Relaxed structures from a DFT study of interstitial H near the interface of amorphous HfO2 on amorphous InGaZn4O7

They can include metastable forms and reference structures, such as a clean host or a free molecule. Learned potentials proposed many of the starting structures, and made any amorphous part.

A periodic cell (Ga11HHf40In11O157Zn44, charge -1), relaxed in r2SCAN:
264
Lattice="11 0 0 0 11 0 0 0 26.5684" pbc="T T T"
O 4.391 8.605 0.161
O 10.974 7.114 0.57
O 2.942 6.476 0.68
In 1.5 2.511 0.817
O 6.784 8.953 0.921
O 9.727 9.49 0.9
Zn 0.165 10.782 1.04
Zn 7.356 7.091 1.113
O 6.183 5.534 1.329
Zn 5.923 1.777 1.415
O 1.308 4.464 1.454
Zn 2.854 8.355 1.466
O 1.856 9.95 1.519
O 5.187 10.964 1.545
In 7.998 10.498 1.593
O 10.88 1.573 2.015
Zn 4.436 6.017 1.97
Zn 3.336 0.046 2.14
Zn 10.176 7.926 2.18
O 7.82 1.428 2.325
O 2.647 1.854 2.453
Zn 5.547 9.122 2.506
O 5.44 3.208 2.602
O 8.924 4.116 2.673
Zn 6.949 4.353 2.692
Ga 9.322 2.35 2.768
O 8.437 7.245 2.787
O 4.246 7.789 2.891
Zn 1.486 5.161 3.197
O 3.467 5.4 3.604
O 7.056 9.941 3.583
Zn 1.005 1.825 3.696
In 3.752 3.2 3.725
O 0.132 6.49 3.654
O 10.268 9.162 3.919
O 3.993 10.578 4.006
In 9.063 5.703 4.12
Zn 5.795 0.227 4.366
O 1.732 3.51 4.428
O 9.976 1.867 4.511
Zn 8.223 8.686 4.462
O 7.115 4.869 4.62
Ga 3.622 7.025 4.612
O 2.197 8.344 4.566
Zn 10.152 10.931 4.724
Ga 0.414 7.942 4.767
O 5.033 2.043 5.03
O 1.279 0.291 5.084
Ga 2.744 10.021 5.159
Zn 6.378 3.344 5.446
O 8.291 7.191 5.67
O 5.058 7.364 5.718
Zn 1.061 4.68 5.898
O 10.062 4.955 5.863
Zn 9.573 3.06 6.094
Zn 6.546 6.133 6.088
O 8.906 10.375 6.106
O 2.397 6.091 6.229
O 6.018 10.827 6.371
Ga 1.189 1.348 6.633
O 0.105 7.926 6.575
O 7.78 2.407 6.714
Zn 5.37 8.971 6.749
Zn 4.685 1.282 6.762
O 5.363 4.489 6.841
Ga 7.696 0.487 6.933
O 0.471 2.994 6.913
O 3.295 9.48 6.875
In 9.477 6.572 7.331
O 2.858 1.122 7.391
Zn 3.733 5.3 7.436
Zn 10.218 9.56 7.382
Zn 2.008 7.675 7.531
O 0.089 0.315 7.697
O 7.633 5.528 7.95
O 6.356 8.342 8.349
In 6.597 3.649 8.385
O 5.248 2.011 8.484
Ga 2.667 10.453 8.46
O 7.709 0.268 8.744
Zn 0.648 3.882 8.708
O 10.682 5.558 8.739
O 2.616 4.14 8.819
O 3.504 6.915 8.796
O 9.411 8.385 8.755
O 1.442 9.098 8.818
Zn 3.322 2.354 9.186
Ga 0.235 0.927 9.441
Zn 4.652 8.357 9.473
Zn 5.741 0.549 9.637
In 6.742 6.454 9.595
O 4.199 10.247 9.574
O 2.038 0.766 9.82
O 10.701 2.605 9.823
In 7.718 9.344 9.809
O 5.34 4.888 9.958
In 10.958 8.944 10.333
Zn 8.276 1.366 10.418
O 7.396 3.138 10.372
In 3.281 5.512 10.374
O 10.095 10.88 10.378
Ga 10.276 5.909 10.476
O 8.426 6.12 10.875
O 6.077 7.982 10.865
O 4.084 2.072 10.998
O 0.552 7.097 11.058
O 6.918 10.992 11.092
Zn 5.595 3.336 11.292
O 8.943 8.861 11.515
In 3.307 10.972 11.522
Zn 8.385 4.289 11.681
O 10.4 4.554 11.742
Zn 10.788 2.637 11.791
O 1.558 9.783 11.918
O 2.288 4.572 11.986
O 3.705 6.907 12.011
Zn 2.059 7.949 12.187
Zn 9.4 10.642 12.244
O 9.086 1.626 12.279
Zn 2.771 2.651 12.389
O 4.706 9.726 12.51
Zn 8.242 7.38 12.554
Ga 5.151 7.943 12.593
Zn 6.341 10.774 12.934
O 1.038 1.85 12.997
O 5.187 3.969 13.058
Zn 0.58 5.437 13.061
O 3.738 0.924 13.436
Zn 3.588 5.141 13.394
O 6.498 6.982 13.438
O 8.15 4.125 13.598
Zn 1.044 10.923 13.735
O 6.556 1.591 13.771
O 1.362 7.102 13.78
Ga 8.269 2.292 13.854
O 9.526 6.692 13.867
O 10.201 10.031 13.882
Zn 6.392 5.011 14.148
Zn 10.717 8.164 14.277
O 7.153 9.582 14.263
O 3.002 3.227 14.356
O 10.956 4.308 14.647
Zn 4.051 10.279 14.625
Hf 4.835 2.251 14.664
O 4.515 8.301 14.716
O 2.168 9.767 14.914
Hf 1.212 2.783 15.042
O 3.473 5.835 15.135
O 9.299 1.549 15.176
Hf 9.29 5.308 15.354
Hf 2.542 7.647 15.432
Hf 8.721 10.37 15.368
Hf 6.483 7.88 15.511
O 0.981 0.951 15.644
O 7.284 5.959 15.672
O 5.297 3.845 15.868
O 4.758 0.734 16.03
O 0.569 8.129 16.083
O 8.466 8.398 16.102
O 8.247 3.806 16.256
O 7.513 0.509 16.536
H 1.981 6.279 16.735
O 10.181 10.127 16.68
O 1.966 3.463 16.822
Hf 1.29 10.3 16.855
Hf 3.413 4.963 16.993
O 5.262 6.547 17.001
O 5.902 9.112 17.026
O 9.84 6.087 17.127
Hf 8.756 2.088 17.207
O 2.888 8.754 17.203
Hf 6.608 4.698 17.38
Hf 10.07 8.094 17.431
Hf 5.839 0.091 17.669
O 1.936 0.73 18.09
O 10.296 3.568 18.052
Hf 4.464 7.953 18.216
O 10.143 1.103 18.343
O 7.24 2.851 18.308
O 4.833 4.214 18.377
Hf 0.942 2.361 18.531
O 0.339 9.392 18.631
O 7.688 5.809 18.738
O 3.182 6.281 18.667
O 8.761 8.672 18.937
O 7.484 0.268 19.008
O 4.706 9.908 18.971
O 5.109 1.494 19.22
Hf 9.576 5.13 19.192
O 2.248 3.798 19.374
O 0.331 6.836 19.383
Hf 9.365 10.627 19.556
O 5.646 7.463 19.87
Hf 4.176 3.253 20.031
Hf 1.855 5.671 20.19
Hf 7.191 1.976 20.296
Hf 7.665 7.711 20.322
O 8.638 3.618 20.353
Hf 1.038 8.767 20.39
O 0.585 1.979 20.519
O 2.385 10.315 20.596
Hf 4.349 10.976 20.578
O 10.891 4.67 20.79
O 8.956 1.109 20.862
O 2.651 7.586 20.926
O 8.955 6.394 20.958
O 3.328 1.686 21.149
O 5.893 3.419 21.087
O 10.85 10.325 21.051
O 3.608 4.981 21.285
O 8.334 9.516 21.309
O 6.157 0.524 21.452
Hf 9.98 2.739 21.572
Hf 4.698 7.341 21.704
Hf 1.578 0.749 21.837
O 4.721 9.431 21.898
O 10.946 7.935 22.066
O 6.715 7.971 22.201
O 1.393 5.835 22.389
Hf 10.201 5.885 22.494
O 7.869 2.531 22.685
O 5.788 5.868 22.683
Hf 6.606 10.023 22.713
O 1.695 3.124 22.903
Hf 9.918 9.858 22.876
O 10.83 1.109 22.978
Hf 6.524 4.034 22.965
O 1.52 9.709 23.012
O 10.293 3.903 23.235
Hf 2.912 4.554 23.178
O 3.641 7.303 23.428
Hf 1.607 7.677 23.392
O 8.299 5.469 23.477
O 4.628 3.426 23.629
O 8.291 10.867 23.581
O 2.447 0.908 23.758
O 8.869 8.238 23.794
Hf 7.122 7.061 24.117
O 5.726 0.582 24.257
Hf 0.49 2.455 24.494
O 0.015 6.728 24.494
O 6.091 8.889 24.533
Hf 7.755 1.487 24.66
O 10.745 9.721 24.809
Hf 4.071 1.83 24.86
Zn 9.115 4.138 24.916
O 2.503 5.634 24.875
O 7.159 3.553 24.982
Hf 1.827 10.404 24.989
O 9.527 2.083 25.158
O 5.618 6.113 25.296
O 2.15 8.396 25.251
O 2.381 2.91 25.513
Hf 3.919 7.142 25.497
Hf 9.881 8.085 25.644
O 10.973 4.108 25.747
O 3.655 0.004 25.808
O 8.216 6.988 25.932
O 0.837 0.884 26.053
Hf 5.562 10.163 26.079
O 7.272 0.396 26.343
Zn 5.894 4.382 26.275
O 5.067 2.601 26.407
Hf 1.097 5.645 26.384

A periodic cell (Ga11HHf40In11O157Zn44, net moment 1 μB), relaxed in r2SCAN:
264
Lattice="11 0 0 0 11 0 0 0 26.5684" pbc="T T T"
O 4.387 8.605 0.115
O 10.937 7.106 0.538
O 2.953 6.457 0.645
In 1.474 2.505 0.86
O 6.762 8.967 0.912
O 9.711 9.488 0.859
Zn 7.335 7.11 1.114
Zn 0.142 10.784 1.061
O 6.173 5.55 1.3
Zn 5.889 1.792 1.442
Zn 2.87 8.359 1.449
O 1.879 9.969 1.38
O 1.277 4.471 1.473
O 5.166 10.976 1.51
In 7.985 10.505 1.585
O 10.853 1.565 2.016
Zn 4.425 5.999 1.972
Zn 3.321 0.048 2.15
Zn 10.166 7.916 2.177
O 7.791 1.444 2.29
O 2.624 1.844 2.481
Zn 5.533 9.138 2.521
O 5.376 3.259 2.555
O 8.896 4.126 2.651
Zn 6.919 4.361 2.688
Ga 9.292 2.361 2.766
O 8.419 7.254 2.772
O 4.229 7.793 2.858
Zn 1.462 5.173 3.222
O 3.445 5.412 3.599
O 0.109 6.519 3.629
O 7.049 9.956 3.572
Zn 0.976 1.836 3.723
In 3.732 3.21 3.747
O 10.258 9.179 3.894
O 3.999 10.561 3.995
In 9.045 5.704 4.11
Zn 5.796 0.24 4.379
O 1.709 3.525 4.429
Zn 8.208 8.684 4.444
O 9.952 1.877 4.501
O 7.093 4.875 4.606
Ga 3.608 7.032 4.605
O 2.191 8.357 4.553
Zn 10.135 10.941 4.713
Ga 0.404 7.961 4.757
O 5.039 2.054 5.019
O 1.276 0.292 5.086
Ga 2.746 10.026 5.167
Zn 6.38 3.356 5.473
O 8.282 7.194 5.657
O 5.061 7.383 5.682
O 10.06 4.959 5.849
Zn 1.056 4.684 5.911
Zn 9.569 3.064 6.099
Zn 6.532 6.138 6.081
O 8.898 10.392 6.104
O 2.396 6.096 6.232
O 6.016 10.841 6.38
Ga 1.193 1.339 6.641
O 0.104 7.938 6.568
O 7.779 2.415 6.731
Zn 5.379 8.979 6.716
Zn 4.683 1.304 6.76
Ga 7.694 0.502 6.94
O 0.463 2.984 6.917
O 5.366 4.502 6.867
O 3.3 9.484 6.886
In 9.479 6.566 7.311
O 2.864 1.123 7.405
Zn 10.197 9.561 7.351
Zn 3.715 5.283 7.45
Zn 2.001 7.662 7.53
O 0.132 0.274 7.717
O 7.653 5.517 7.955
O 6.357 8.335 8.331
In 6.616 3.64 8.399
O 5.245 2.017 8.495
Ga 2.674 10.454 8.475
Zn 0.649 3.877 8.703
O 10.715 5.577 8.726
O 9.409 8.389 8.745
O 7.708 0.27 8.764
O 3.496 6.884 8.814
O 2.613 4.138 8.859
O 1.499 9.062 8.866
Zn 3.328 2.353 9.188
Ga 0.258 0.919 9.447
Zn 4.631 8.345 9.393
Zn 5.757 0.547 9.615
In 6.739 6.456 9.575
O 4.214 10.238 9.621
O 2.061 0.766 9.845
O 10.68 2.591 9.804
In 7.708 9.341 9.788
O 5.354 4.901 10.036
In 10.943 8.922 10.28
Zn 8.258 1.347 10.445
O 7.374 3.113 10.418
In 3.292 5.5 10.414
O 10.136 10.87 10.406
Ga 10.286 5.906 10.453
O 6.037 8.012 10.837
O 8.43 6.116 10.869
O 4.083 2.108 11.027
O 0.521 7.11 11.108
O 6.88 10.973 11.122
Zn 5.573 3.363 11.343
O 8.938 8.866 11.499
In 3.383 10.967 11.53
Zn 8.413 4.261 11.633
O 10.406 4.542 11.718
Zn 10.756 2.614 11.754
O 1.647 9.798 11.975
O 2.269 4.586 12.05
O 3.718 6.862 12.105
Zn 2.076 7.939 12.177
Zn 9.417 10.617 12.241
O 9.082 1.582 12.318
Zn 2.718 2.657 12.351
Zn 8.32 7.362 12.509
Ga 5.194 7.917 12.517
O 4.71 9.691 12.803
O 1.007 1.821 12.962
Zn 0.565 5.424 13.042
Zn 6.406 10.771 12.982
O 5.163 4.027 13.179
O 3.729 1 13.417
O 6.581 7.056 13.421
O 8.203 4.099 13.575
Zn 3.458 5.111 13.565
Zn 1.075 10.824 13.672
O 6.562 1.613 13.823
O 1.356 7.102 13.775
Ga 8.294 2.27 13.892
Zn 6.528 5.11 13.945
O 9.506 6.643 13.903
O 10.231 9.966 13.878
Zn 10.687 8.104 14.269
O 7.226 9.588 14.324
O 2.934 3.225 14.385
Hf 4.822 2.313 14.649
O 10.947 4.267 14.638
Zn 3.987 10.439 14.625
O 4.501 7.837 14.758
O 2.255 9.636 14.904
Hf 1.127 2.664 14.956
H 4.507 6.887 14.996
O 9.372 1.536 15.213
Hf 9.293 5.23 15.362
O 3.115 5.743 15.43
Hf 8.812 10.37 15.392
O 1.07 0.793 15.54
Hf 2.392 7.658 15.505
Hf 6.661 7.884 15.542
O 7.285 5.896 15.613
O 4.74 0.743 16.008
O 5.09 3.788 16.051
O 0.535 7.839 16.14
O 8.179 3.741 16.236
O 8.511 8.364 16.169
O 7.531 0.484 16.518
O 10.297 9.983 16.634
O 1.794 3.29 16.796
O 5.813 9.146 16.915
Hf 1.335 10.311 16.92
O 5.436 6.6 17.028
Hf 3.355 4.6 17.131
O 9.778 6.012 17.16
O 2.842 8.78 17.23
Hf 8.702 2.072 17.28
Hf 6.592 4.745 17.387
Hf 10.104 8.014 17.55
Hf 5.838 0.11 17.642
O 1.957 0.734 18.095
O 10.22 3.513 18.089
Hf 4.476 7.944 18.163
O 10.173 1.024 18.284
O 2.942 6.243 18.252
O 7.237 2.922 18.372
Hf 0.886 2.332 18.528
O 4.867 4.293 18.5
O 0.332 9.401 18.674
O 7.658 5.845 18.772
O 8.707 8.7 18.916
O 4.759 9.896 18.944
O 7.519 0.369 18.968
O 5.07 1.506 19.181
O 2.309 3.825 19.184
Hf 9.538 5.119 19.207
O 0.247 6.857 19.287
Hf 9.352 10.622 19.589
O 5.605 7.442 19.817
Hf 4.177 3.241 20.089
Hf 1.817 5.685 20.077
Hf 7.636 7.694 20.299
Hf 7.205 2.019 20.352
O 8.642 3.664 20.418
Hf 1.075 8.798 20.408
O 0.639 2.01 20.523
Hf 4.351 10.984 20.54
O 2.739 7.569 20.597
O 2.392 10.331 20.562
O 10.953 4.682 20.72
O 8.988 1.148 20.848
O 8.978 6.427 20.939
O 5.874 3.436 21.109
O 10.874 10.367 21.068
O 3.335 1.678 21.19
O 3.535 4.994 21.179
O 8.339 9.534 21.279
O 6.156 0.524 21.407
Hf 10.03 2.758 21.578
Hf 4.67 7.39 21.666
Hf 1.584 0.729 21.868
O 4.694 9.458 21.877
O 10.949 8 22.059
O 6.692 7.999 22.152
O 1.387 5.947 22.304
Hf 10.194 5.917 22.493
O 5.728 5.892 22.608
O 7.808 2.534 22.657
Hf 6.574 10.054 22.719
O 10.828 1.165 22.947
O 1.704 3.236 22.946
Hf 9.873 9.876 22.858
Hf 6.523 4.083 22.985
O 1.647 9.723 23.011
Hf 2.92 4.67 23.134
O 10.28 3.962 23.201
O 8.252 5.496 23.435
O 3.555 7.293 23.357
Hf 1.525 7.713 23.472
O 4.601 3.492 23.627
O 8.27 10.898 23.551
O 2.348 0.991 23.804
O 8.826 8.27 23.771
Hf 7.093 7.089 24.095
O 5.717 0.596 24.21
Hf 0.526 2.46 24.508
O 10.931 6.721 24.461
O 6.05 8.899 24.494
Hf 7.734 1.51 24.659
O 10.774 9.672 24.733
O 2.429 5.677 24.84
Hf 4.056 1.888 24.855
Zn 9.128 4.145 24.907
O 7.178 3.586 24.972
Hf 1.842 10.423 25.039
O 9.528 2.097 25.097
O 5.586 6.1 25.226
O 2.127 8.396 25.293
Hf 3.897 7.146 25.471
O 2.391 2.918 25.591
Hf 9.835 8.102 25.648
O 10.971 4.108 25.732
O 3.667 0.03 25.763
O 8.168 7.011 25.902
O 0.801 0.886 26.046
Hf 5.556 10.177 26.071
O 7.29 0.369 26.3
Zn 5.907 4.397 26.276
O 5.123 2.589 26.365
Hf 1.085 5.635 26.413

A periodic cell (Ga11HHf40In11O157Zn44, charge +1), relaxed in r2SCAN:
264
Lattice="11 0 0 0 11 0 0 0 26.5684" pbc="T T T"
O 4.387 8.611 0.143
O 10.94 7.111 0.552
O 2.951 6.47 0.665
In 1.466 2.509 0.858
O 6.771 8.968 0.918
O 9.713 9.491 0.874
Zn 7.337 7.108 1.118
Zn 0.148 10.782 1.063
O 6.174 5.548 1.314
Zn 5.898 1.795 1.437
O 1.282 4.472 1.488
Zn 2.861 8.362 1.457
O 1.868 9.966 1.451
O 5.169 10.979 1.525
In 7.988 10.511 1.588
O 10.854 1.567 2.031
Zn 4.426 6.009 1.973
Zn 3.323 0.056 2.154
Zn 10.166 7.924 2.18
O 7.795 1.442 2.312
O 2.624 1.854 2.484
Zn 5.537 9.142 2.51
O 5.394 3.248 2.58
O 8.9 4.126 2.675
Zn 6.926 4.367 2.695
Ga 9.296 2.361 2.776
O 8.423 7.256 2.786
O 4.24 7.8 2.875
Zn 1.47 5.177 3.23
O 3.45 5.421 3.616
O 7.048 9.957 3.581
Zn 0.982 1.842 3.722
In 3.733 3.214 3.741
O 0.113 6.513 3.653
O 10.259 9.179 3.909
O 3.995 10.577 4.008
In 9.05 5.708 4.121
Zn 5.792 0.243 4.376
O 1.719 3.525 4.45
Zn 8.208 8.68 4.439
O 9.957 1.881 4.517
O 7.095 4.885 4.621
Ga 3.625 7.052 4.598
O 2.193 8.357 4.572
Zn 10.139 10.944 4.715
Ga 0.405 7.962 4.767
O 5.032 2.063 5.033
O 1.275 0.301 5.093
Ga 2.742 10.034 5.168
Zn 6.369 3.366 5.466
O 8.279 7.202 5.673
O 5.05 7.385 5.715
Zn 1.05 4.689 5.922
O 10.053 4.964 5.868
Zn 9.564 3.07 6.103
Zn 6.534 6.149 6.087
O 8.903 10.409 6.111
O 2.377 6.098 6.266
O 6.013 10.851 6.383
Ga 1.192 1.353 6.641
O 0.097 7.947 6.576
O 7.77 2.43 6.735
Zn 5.375 8.992 6.73
Zn 4.679 1.307 6.768
Ga 7.692 0.513 6.934
O 0.458 2.992 6.93
O 5.364 4.513 6.874
O 3.295 9.498 6.887
In 9.476 6.578 7.323
O 2.86 1.141 7.41
Zn 10.194 9.571 7.362
Zn 3.717 5.302 7.45
Zn 1.998 7.672 7.539
O 0.141 0.279 7.718
O 7.644 5.53 7.977
O 6.361 8.353 8.341
In 6.601 3.656 8.405
O 5.244 2.027 8.502
Ga 2.666 10.466 8.469
O 7.715 0.279 8.749
Zn 0.649 3.892 8.713
O 10.712 5.591 8.735
O 3.514 6.906 8.831
O 9.415 8.396 8.757
O 2.615 4.149 8.862
O 1.495 9.072 8.868
Zn 3.329 2.364 9.2
Ga 0.25 0.933 9.443
Zn 4.639 8.378 9.425
Zn 5.759 0.551 9.615
In 6.734 6.472 9.593
O 4.206 10.267 9.595
O 2.05 0.783 9.846
O 10.67 2.603 9.802
In 7.717 9.354 9.791
O 5.357 4.902 10.037
In 10.957 8.947 10.308
Zn 8.281 1.361 10.42
O 7.376 3.123 10.402
In 3.302 5.516 10.41
O 10.124 10.887 10.399
Ga 10.28 5.926 10.461
O 6.043 8.01 10.848
O 8.428 6.132 10.875
O 4.079 2.112 11.044
O 0.516 7.121 11.125
O 6.913 10.996 11.094
Zn 5.584 3.358 11.355
In 3.335 0 11.527
O 8.938 8.879 11.499
Zn 8.413 4.273 11.622
O 10.409 4.552 11.71
Zn 10.754 2.628 11.758
O 2.276 4.608 12.025
O 1.61 9.786 11.95
O 3.728 6.879 12.123
Zn 2.064 7.936 12.182
Zn 9.415 10.631 12.247
O 9.075 1.6 12.301
Zn 2.73 2.688 12.377
Zn 8.314 7.388 12.529
Ga 5.178 7.976 12.555
O 4.721 9.77 12.604
Zn 6.398 10.807 12.941
O 1.01 1.842 12.962
Zn 0.54 5.447 13.049
O 5.168 4.027 13.173
O 6.556 7.059 13.413
O 3.679 0.981 13.475
Zn 3.514 5.16 13.5
O 8.193 4.117 13.553
Zn 1.047 10.889 13.674
O 6.528 1.636 13.795
O 1.434 7.062 13.814
Ga 8.264 2.287 13.866
Zn 6.518 5.12 13.94
O 9.557 6.658 13.869
O 10.23 9.969 13.873
Zn 10.735 8.111 14.325
O 7.177 9.612 14.289
O 2.933 3.299 14.375
O 10.932 4.288 14.64
Zn 4.121 10.306 14.602
Hf 4.786 2.273 14.672
O 4.529 8.245 14.744
O 2.203 9.766 14.88
Hf 1.131 2.709 14.965
O 9.32 1.537 15.18
Hf 9.275 5.268 15.352
O 3.388 5.835 15.445
Hf 2.551 7.841 15.396
Hf 8.77 10.351 15.369
Hf 6.553 7.892 15.511
O 0.985 0.87 15.591
O 7.258 5.91 15.609
H 4.3 6.127 15.785
O 4.771 0.703 16.014
O 5.053 3.751 16.094
O 0.64 7.95 16.143
O 8.498 8.357 16.099
O 8.181 3.757 16.218
O 7.54 0.462 16.544
O 10.257 10.014 16.631
O 1.796 3.315 16.805
O 5.314 6.558 16.94
Hf 1.301 10.325 16.895
O 5.89 9.091 17.03
O 9.815 6.038 17.128
Hf 8.727 2.068 17.226
O 2.882 8.794 17.207
Hf 3.362 4.543 17.271
Hf 6.599 4.684 17.371
Hf 10.108 8.041 17.485
Hf 5.846 0.084 17.672
O 1.947 0.73 18.096
O 10.228 3.522 18.054
Hf 4.465 7.942 18.191
O 10.154 1.034 18.297
O 7.229 2.854 18.322
O 2.954 6.22 18.301
Hf 0.873 2.314 18.533
O 4.889 4.255 18.557
O 7.656 5.79 18.714
O 0.326 9.412 18.656
O 8.738 8.663 18.909
O 7.489 0.291 19.009
O 4.713 9.886 18.958
O 5.077 1.49 19.219
O 2.336 3.805 19.186
Hf 9.54 5.109 19.189
O 0.282 6.865 19.316
Hf 9.352 10.599 19.58
O 5.622 7.421 19.819
Hf 1.819 5.68 20.108
Hf 4.183 3.212 20.156
Hf 7.202 1.981 20.33
Hf 7.648 7.708 20.312
O 8.643 3.632 20.371
Hf 1.06 8.773 20.386
O 0.629 2.006 20.527
O 2.746 7.565 20.606
O 2.381 10.314 20.565
Hf 4.34 10.962 20.563
O 10.944 4.675 20.72
O 8.979 1.121 20.848
O 8.963 6.402 20.926
O 5.899 3.411 21.126
O 10.868 10.346 21.064
O 3.328 1.656 21.219
O 3.549 4.987 21.2
O 8.344 9.513 21.277
O 6.15 0.514 21.433
Hf 10.001 2.743 21.583
Hf 4.678 7.372 21.674
Hf 1.567 0.706 21.864
O 4.69 9.438 21.893
O 10.943 7.987 22.064
O 6.691 7.992 22.165
O 1.39 5.942 22.312
Hf 10.197 5.907 22.484
O 5.737 5.879 22.63
O 7.854 2.538 22.666
Hf 6.566 10.047 22.74
O 10.824 1.157 22.949
Hf 9.873 9.865 22.86
O 1.723 3.255 22.966
Hf 6.542 4.071 22.992
O 1.63 9.723 23.016
O 10.29 3.954 23.202
Hf 2.942 4.681 23.162
O 8.262 5.49 23.441
O 3.555 7.272 23.361
Hf 1.525 7.71 23.474
O 4.614 3.482 23.634
O 8.27 10.888 23.556
O 2.34 0.994 23.804
O 8.822 8.266 23.783
Hf 7.093 7.078 24.105
O 5.719 0.583 24.228
Hf 0.536 2.464 24.501
O 10.938 6.72 24.472
O 6.033 8.883 24.512
Hf 7.752 1.504 24.665
O 10.77 9.671 24.743
Hf 4.054 1.885 24.862
Zn 9.137 4.141 24.91
O 2.438 5.682 24.867
O 7.182 3.576 24.979
Hf 1.835 10.427 25.031
O 9.539 2.093 25.108
O 5.584 6.101 25.247
O 2.138 8.405 25.292
Hf 3.901 7.159 25.482
O 2.396 2.915 25.598
O 10.98 4.105 25.743
Hf 9.836 8.097 25.651
O 3.661 0.027 25.772
O 8.173 7.001 25.913
O 0.806 0.884 26.061
Hf 5.553 10.18 26.077
O 7.287 0.38 26.316
Zn 5.905 4.397 26.276
O 5.117 2.594 26.377
Hf 1.086 5.637 26.424
